Relaxed surfaces of CuFe8Ga (P4/mmm)

Miller indices refer to the conventional cell with roughly a = 4.1 Å, c = 14.5 Å. A slab's termination, or an adsorbate's site, needn't be the most stable one. Unless it was free, the lattice is the bulk crystal's, which may come from another functional.

A (001) slab (2 Cu, 16 Fe and 2 Ga atoms, net moment 42.8 μB), relaxed in r2SCAN with the first 10 atoms held:
20
Lattice="4.1067 0 0 0 4.1067 0 0 0 26.8939" pbc="T T F"
Cu 2.053 0 5.829
Cu 0 2.053 5.829
Fe 0 0 7.244
Fe 2.053 2.053 7.231
Fe 2.053 0 8.606
Fe 0 2.053 8.606
Ga 0 0 10.076
Fe 2.053 2.053 10.074
Fe 2.053 0 11.532
Fe 0 2.053 11.532
Fe 0 0 12.912
Fe 2.053 2.053 12.913
Fe 2.053 0 14.294
Fe 0 2.053 14.294
Ga 0 0 15.738
Fe 2.053 2.053 15.727
Fe 2.053 0 17.228
Fe 0 2.053 17.228
Fe 0 0 18.511
Fe 2.053 2.053 18.497

A (001) slab with H added as an adsorbate (8 Cu, 64 Fe, 8 Ga and 1 H atoms, net moment 171.4 μB), relaxed in r2SCAN with the first 40 atoms held:
81
Lattice="8.2135 0 0 0 8.2135 0 0 0 26.8939" pbc="T T F"
Cu 2.053 0 5.829
Cu 6.16 0 5.829
Cu 0 2.053 5.829
Cu 4.107 2.053 5.829
Cu 2.053 4.107 5.829
Cu 6.16 4.107 5.829
Cu 0 6.16 5.829
Cu 4.107 6.16 5.829
Fe 0 0 7.244
Fe 4.107 0 7.244
Fe 2.053 2.053 7.231
Fe 6.16 2.053 7.231
Fe 0 4.107 7.244
Fe 4.107 4.107 7.244
Fe 2.053 6.16 7.231
Fe 6.16 6.16 7.231
Fe 2.053 0 8.606
Fe 6.16 0 8.606
Fe 0 2.053 8.606
Fe 4.107 2.053 8.606
Fe 2.053 4.107 8.606
Fe 6.16 4.107 8.606
Fe 0 6.16 8.606
Fe 4.107 6.16 8.606
Ga 0 0 10.076
Ga 4.107 0 10.076
Fe 2.053 2.053 10.074
Fe 6.16 2.053 10.074
Ga 0 4.107 10.076
Ga 4.107 4.107 10.076
Fe 2.053 6.16 10.074
Fe 6.16 6.16 10.074
Fe 2.053 0 11.532
Fe 6.16 0 11.532
Fe 0 2.053 11.532
Fe 4.107 2.053 11.532
Fe 2.053 4.107 11.532
Fe 6.16 4.107 11.532
Fe 0 6.16 11.532
Fe 4.107 6.16 11.532
Fe 0 0 12.911
Fe 4.107 0 12.911
Fe 2.053 2.053 12.911
Fe 6.16 2.052 12.911
Fe 0.001 4.107 12.909
Fe 4.106 4.107 12.909
Fe 2.053 6.16 12.911
Fe 6.16 6.161 12.911
Fe 2.053 0 14.296
Fe 6.16 0 14.298
Fe 0.002 2.051 14.293
Fe 4.105 2.051 14.293
Fe 2.053 4.107 14.297
Fe 6.16 4.107 14.29
Fe 0.002 6.162 14.293
Fe 4.105 6.162 14.293
Ga 0.01 0 15.744
Ga 4.097 0 15.744
Fe 2.053 2.047 15.727
Fe 6.16 2.056 15.724
Ga 4.109 4.107 15.731
Ga 8.211 4.107 15.731
Fe 2.053 6.166 15.727
Fe 6.16 6.157 15.724
Fe 6.16 0 17.221
Fe 4.115 2.061 17.221
Fe 8.205 2.061 17.221
Fe 2.053 4.107 17.224
Fe 6.16 4.107 17.229
Fe 4.115 6.153 17.221
Fe 8.205 6.153 17.221
Fe 2.053 0 17.273
Fe 4.131 0 18.507
Fe 8.189 0 18.507
Fe 2.053 2.083 18.495
Fe 6.16 2.053 18.505
Fe 4.108 4.107 18.516
Fe 8.212 4.107 18.516
Fe 2.053 6.131 18.495
Fe 6.16 6.16 18.505
H 2.053 0 18.974

A (001) slab with H added as an adsorbate (8 Cu, 64 Fe, 8 Ga and 1 H atoms, net moment 171.4 μB), relaxed in r2SCAN with the first 40 atoms held:
81
Lattice="8.2135 0 0 0 8.2135 0 0 0 26.8939" pbc="T T F"
Cu 2.053 0 5.829
Cu 6.16 0 5.829
Cu 0 2.053 5.829
Cu 4.107 2.053 5.829
Cu 2.053 4.107 5.829
Cu 6.16 4.107 5.829
Cu 0 6.16 5.829
Cu 4.107 6.16 5.829
Fe 0 0 7.244
Fe 4.107 0 7.244
Fe 2.053 2.053 7.231
Fe 6.16 2.053 7.231
Fe 0 4.107 7.244
Fe 4.107 4.107 7.244
Fe 2.053 6.16 7.231
Fe 6.16 6.16 7.231
Fe 2.053 0 8.606
Fe 6.16 0 8.606
Fe 0 2.053 8.606
Fe 4.107 2.053 8.606
Fe 2.053 4.107 8.606
Fe 6.16 4.107 8.606
Fe 0 6.16 8.606
Fe 4.107 6.16 8.606
Ga 0 0 10.076
Ga 4.107 0 10.076
Fe 2.053 2.053 10.074
Fe 6.16 2.053 10.074
Ga 0 4.107 10.076
Ga 4.107 4.107 10.076
Fe 2.053 6.16 10.074
Fe 6.16 6.16 10.074
Fe 2.053 0 11.532
Fe 6.16 0 11.532
Fe 0 2.053 11.532
Fe 4.107 2.053 11.532
Fe 2.053 4.107 11.532
Fe 6.16 4.107 11.532
Fe 0 6.16 11.532
Fe 4.107 6.16 11.532
Fe 0 0.001 12.911
Fe 4.107 0.001 12.909
Fe 2.053 2.053 12.911
Fe 6.159 2.055 12.912
Fe -0.001 4.107 12.912
Fe 4.106 4.106 12.91
Fe 2.052 6.16 12.91
Fe 6.161 6.161 12.911
Fe 2.053 0.001 14.293
Fe 6.164 0.004 14.293
Fe 4.107 2.054 14.3
Fe 8.211 2.056 14.296
Fe 2.05 4.104 14.293
Fe 6.161 4.107 14.296
Fe 0 6.16 14.298
Fe 4.108 6.159 14.289
Ga 0.002 0.015 15.743
Fe 2.043 2.054 15.727
Fe 6.167 2.057 15.734
Ga 4.105 4.107 15.735
Ga 8.212 4.096 15.749
Fe 2.057 6.156 15.721
Fe 6.158 6.163 15.724
Ga 4.112 8.211 15.729
Fe 4.094 2.052 17.227
Fe 2.056 4.113 17.226
Fe 6.154 4.118 17.228
Fe -0.001 6.173 17.215
Fe 4.111 6.158 17.224
Fe 2.07 8.197 17.212
Fe 6.154 8.212 17.223
Fe -0.001 2.057 17.287
Fe 2.082 2.035 18.505
Fe 6.11 2.059 18.498
Fe 4.092 4.12 18.519
Fe 0 4.176 18.512
Fe 2.061 6.164 18.503
Fe 6.159 6.178 18.507
Fe 0.026 8.177 18.513
Fe 4.103 8.196 18.516
H 0.174 1.809 18.969

A (001) slab with H added as an adsorbate (8 Cu, 64 Fe, 8 Ga and 1 H atoms, net moment 171.4 μB), relaxed in r2SCAN with the first 40 atoms held:
81
Lattice="8.2135 0 0 0 8.2135 0 0 0 26.8939" pbc="T T F"
Fe 0 0 5.883
Fe 4.107 0 5.883
Fe 2.053 2.053 5.897
Fe 6.16 2.053 5.897
Fe 0 4.107 5.883
Fe 4.107 4.107 5.883
Fe 2.053 6.16 5.897
Fe 6.16 6.16 5.897
Fe 2.053 0 7.166
Fe 6.16 0 7.166
Fe 0 2.053 7.166
Fe 4.107 2.053 7.166
Fe 2.053 4.107 7.166
Fe 6.16 4.107 7.166
Fe 0 6.16 7.166
Fe 4.107 6.16 7.166
Ga 0 0 8.656
Ga 4.107 0 8.656
Fe 2.053 2.053 8.667
Fe 6.16 2.053 8.667
Ga 0 4.107 8.656
Ga 4.107 4.107 8.656
Fe 2.053 6.16 8.667
Fe 6.16 6.16 8.667
Fe 2.053 0 10.099
Fe 6.16 0 10.099
Fe 0 2.053 10.099
Fe 4.107 2.053 10.099
Fe 2.053 4.107 10.099
Fe 6.16 4.107 10.099
Fe 0 6.16 10.099
Fe 4.107 6.16 10.099
Fe 0 0 11.481
Fe 4.107 0 11.481
Fe 2.053 2.053 11.481
Fe 6.16 2.053 11.481
Fe 0 4.107 11.481
Fe 4.107 4.107 11.481
Fe 2.053 6.16 11.481
Fe 6.16 6.16 11.481
Fe 6.159 0.003 12.857
Fe 8.208 2.049 12.86
Fe 4.103 2.055 12.86
Fe 2.055 4.103 12.86
Fe 6.164 4.113 12.856
Fe 0.003 6.159 12.857
Fe 4.113 6.164 12.856
Fe 2.049 8.208 12.86
Ga 4.103 0.011 14.313
Fe 2.041 2.041 14.328
Fe 6.146 2.057 14.32
Ga 0.011 4.103 14.313
Ga 4.112 4.112 14.309
Fe 2.057 6.146 14.32
Fe 6.175 6.175 14.318
Ga 8.208 8.208 14.319
Fe 6.153 0.017 15.793
Fe 8.207 2.047 15.8
Fe 4.065 2.067 15.802
Fe 2.067 4.065 15.802
Fe 6.174 4.12 15.763
Fe 0.017 6.153 15.793
Fe 4.12 6.174 15.763
Fe 2.047 8.207 15.8
Fe 6.126 2.099 17.147
Fe 8.182 4.111 17.139
Fe 4.191 4.191 17.118
Fe 2.099 6.126 17.147
Fe 4.111 8.182 17.139
Fe 1.965 1.965 17.249
Fe 6.16 6.16 17.184
Fe 8.179 8.179 17.165
Cu 4.088 2.104 18.532
Cu 2.104 4.088 18.532
Cu 6.118 0.047 18.57
Cu 8.071 2.04 18.593
Cu 6.176 4.112 18.613
Cu 0.047 6.118 18.57
Cu 4.112 6.176 18.613
Cu 2.04 8.071 18.593
H 2.45 2.45 19.011

A (001) slab (8 Cu, 64 Fe and 8 Ga atoms, net moment 171.5 μB), relaxed in r2SCAN with the first 40 atoms held:
80
Lattice="8.2135 0 0 0 8.2135 0 0 0 26.8939" pbc="T T F"
Fe 0 0 5.883
Fe 4.107 0 5.883
Fe 2.053 2.053 5.897
Fe 6.16 2.053 5.897
Fe 0 4.107 5.883
Fe 4.107 4.107 5.883
Fe 2.053 6.16 5.897
Fe 6.16 6.16 5.897
Fe 2.053 0 7.166
Fe 6.16 0 7.166
Fe 0 2.053 7.166
Fe 4.107 2.053 7.166
Fe 2.053 4.107 7.166
Fe 6.16 4.107 7.166
Fe 0 6.16 7.166
Fe 4.107 6.16 7.166
Ga 0 0 8.656
Ga 4.107 0 8.656
Fe 2.053 2.053 8.667
Fe 6.16 2.053 8.667
Ga 0 4.107 8.656
Ga 4.107 4.107 8.656
Fe 2.053 6.16 8.667
Fe 6.16 6.16 8.667
Fe 2.053 0 10.099
Fe 6.16 0 10.099
Fe 0 2.053 10.099
Fe 4.107 2.053 10.099
Fe 2.053 4.107 10.099
Fe 6.16 4.107 10.099
Fe 0 6.16 10.099
Fe 4.107 6.16 10.099
Fe 0 0 11.481
Fe 4.107 0 11.481
Fe 2.053 2.053 11.481
Fe 6.16 2.053 11.481
Fe 0 4.107 11.481
Fe 4.107 4.107 11.481
Fe 2.053 6.16 11.481
Fe 6.16 6.16 11.481
Fe 6.16 0 12.858
Fe 4.107 2.053 12.859
Fe 8.212 2.054 12.859
Fe 2.053 4.107 12.859
Fe 6.16 4.106 12.859
Fe 0 6.16 12.858
Fe 4.106 6.16 12.859
Fe 2.054 8.212 12.859
Ga -0.001 -0.001 14.314
Fe 2.052 2.052 14.321
Fe 6.158 2.053 14.323
Ga 4.106 4.106 14.315
Ga 8.212 4.108 14.315
Fe 2.053 6.158 14.323
Fe 6.161 6.161 14.318
Ga 4.108 8.212 14.315
Fe 4.105 2.052 15.789
Fe 8.21 2.054 15.788
Fe 2.052 4.105 15.789
Fe 6.159 4.11 15.788
Fe 4.11 6.159 15.788
Fe 8.21 6.161 15.789
Fe 2.054 8.21 15.788
Fe 6.161 8.21 15.789
Fe 2.053 2.053 17.164
Fe 6.157 2.051 17.165
Fe 4.104 4.104 17.153
Fe 8.21 4.106 17.153
Fe 2.051 6.157 17.165
Fe 6.157 6.157 17.165
Fe 4.106 8.21 17.153
Fe 8.212 8.212 17.153
Cu 4.105 2.049 18.572
Cu 8.213 2.052 18.57
Cu 2.049 4.105 18.572
Cu 6.156 4.105 18.572
Cu 4.105 6.156 18.572
Cu 8.209 6.159 18.572
Cu 2.052 8.213 18.57
Cu 6.159 8.209 18.572

A (001) slab with N added as an adsorbate (8 Cu, 64 Fe, 8 Ga and 1 N atoms, net moment 171.6 μB), relaxed in r2SCAN with the first 40 atoms held:
81
Lattice="8.2135 0 0 0 8.2135 0 0 0 26.8939" pbc="T T F"
Cu 2.053 0 5.829
Cu 6.16 0 5.829
Cu 0 2.053 5.829
Cu 4.107 2.053 5.829
Cu 2.053 4.107 5.829
Cu 6.16 4.107 5.829
Cu 0 6.16 5.829
Cu 4.107 6.16 5.829
Fe 0 0 7.244
Fe 4.107 0 7.244
Fe 2.053 2.053 7.231
Fe 6.16 2.053 7.231
Fe 0 4.107 7.244
Fe 4.107 4.107 7.244
Fe 2.053 6.16 7.231
Fe 6.16 6.16 7.231
Fe 2.053 0 8.606
Fe 6.16 0 8.606
Fe 0 2.053 8.606
Fe 4.107 2.053 8.606
Fe 2.053 4.107 8.606
Fe 6.16 4.107 8.606
Fe 0 6.16 8.606
Fe 4.107 6.16 8.606
Ga 0 0 10.076
Ga 4.107 0 10.076
Fe 2.053 2.053 10.074
Fe 6.16 2.053 10.074
Ga 0 4.107 10.076
Ga 4.107 4.107 10.076
Fe 2.053 6.16 10.074
Fe 6.16 6.16 10.074
Fe 2.053 0 11.532
Fe 6.16 0 11.532
Fe 0 2.053 11.532
Fe 4.107 2.053 11.532
Fe 2.053 4.107 11.532
Fe 6.16 4.107 11.532
Fe 0 6.16 11.532
Fe 4.107 6.16 11.532
Fe 0 0 12.912
Fe 4.107 0.002 12.912
Fe 2.058 2.053 12.913
Fe 6.155 2.053 12.913
Fe 0 4.108 12.912
Fe 4.107 4.105 12.912
Fe 2.054 6.16 12.912
Fe 6.16 6.16 12.912
Fe 2.063 0.004 14.299
Fe 6.151 0.004 14.299
Fe 0 2.053 14.277
Fe 4.107 2.054 14.319
Fe 2.063 4.103 14.299
Fe 6.151 4.103 14.299
Fe 0 6.16 14.301
Fe 4.107 6.161 14.282
Ga 0 0.043 15.728
Ga 0 4.064 15.728
Fe 2.091 6.161 15.733
Fe 6.123 6.16 15.732
Fe 2.046 2.054 15.751
Fe 6.167 2.054 15.752
Ga 4.107 4.125 15.764
Ga 4.107 8.197 15.765
Fe -0.001 6.161 17.032
Fe 2.05 0.001 17.239
Fe 6.163 0.001 17.241
Fe 2.051 4.108 17.239
Fe 6.163 4.108 17.24
Fe 4.107 2.054 17.258
Fe 8.213 2.054 17.268
Fe 4.109 6.16 17.288
Fe 2.015 2.054 18.535
Fe 6.197 2.054 18.537
Fe 0.005 4.256 18.545
Fe 0.005 8.063 18.546
Fe 4.106 4.149 18.551
Fe 1.967 6.16 18.578
Fe 6.257 6.16 18.578
Fe 4.105 8.172 18.553
N 0.006 6.158 19.027
